Relaxed crystal structures

LaCrO4 (P21/c), relaxed in r2SCAN+U:
{"group": "P2_1/c", "cell": {"a": 6.687, "b": 7.225, "c": 8.346, "beta": 125.24}, "sites": [["La", "4e", 0.1794, 0.1566, 0.2819], ["Cr", "4e", 0.31, 0.6659, 0.1962], ["O", "4e", 0.1003, 0.6611, 0.6081], ["O", "4e", 0.1809, 0.0004, 0.7544], ["O", "4e", 0.3419, 0.6145, 0.0143], ["O", "4e", 0.395, 0.2105, 0.1212]]}

MnCrO3 (Ibca), relaxed in r2SCAN+U:
{"group": "Ibca", "cell": {"a": 9.262, "b": 9.429, "c": 9.438}, "sites": [["Cr", "8a", 0, 0, 0], ["Cr", "8c", 0.2938, 0, 0.25], ["Mn", "8d", 0.25, 0.2806, 0], ["Mn", "8e", 0, 0.25, 0.2812], ["O", "16f", 0.1381, 0.1355, 0.9054], ["O", "16f", 0.1454, 0.911, 0.1276], ["O", "16f", 0.9213, 0.1305, 0.1411]]}

CuFeCrO4 (Imma), relaxed in r2SCAN+U:
{"group": "Imma", "cell": {"a": 6.002, "b": 6.079, "c": 7.957}, "sites": [["Cu", "4e", 0, 0.25, 0.8671], ["Fe", "4b", 0, 0, 0.5], ["Cr", "4c", 0.25, 0.25, 0.25], ["O", "8h", 0, 0.465, 0.2468], ["O", "8i", 0.2793, 0.25, 1.0023]]}

LiFe3Cr2O8 (Imm2), relaxed in r2SCAN+U:
{"group": "Imm2", "cell": {"a": 5.871, "b": 5.916, "c": 8.357}, "sites": [["Li", "2a", 0, 0, 0.875], ["Fe", "2b", 0, 0.5, 0.1219], ["Fe", "4d", 0, 0.2569, 0.502], ["Cr", "4c", 0.2555, 0, 0.2459], ["O", "4d", 0, 0.2752, 0.7396], ["O", "4c", 0.2678, 0, 0.0125], ["O", "4d", 0, 0.2348, 0.2554], ["O", "4c", 0.2368, 0, 0.4902]]}

MnCr2O6 (P42/mnm), relaxed in r2SCAN+U:
{"group": "P4_2/mnm", "cell": {"a": 4.404, "c": 8.733}, "sites": [["Mn", "2a", 0, 0, 0], ["Cr", "4e", 0, 0, 0.3337], ["O", "4f", 0.3031, 0.3031, 0], ["O", "8j", 0.3029, 0.3029, 0.3338]]}

MnCrO4 (P21/c), relaxed in r2SCAN+U:
{"group": "P2_1/c", "cell": {"a": 5.813, "b": 4.376, "c": 5.299, "beta": 123.49}, "sites": [["Cr", "2a", 0, 0, 0], ["Mn", "2b", 0.5, 0, 0], ["O", "4e", 0.1552, 0.2982, 0.3043], ["O", "4e", 0.6541, 0.2965, 0.3128]]}
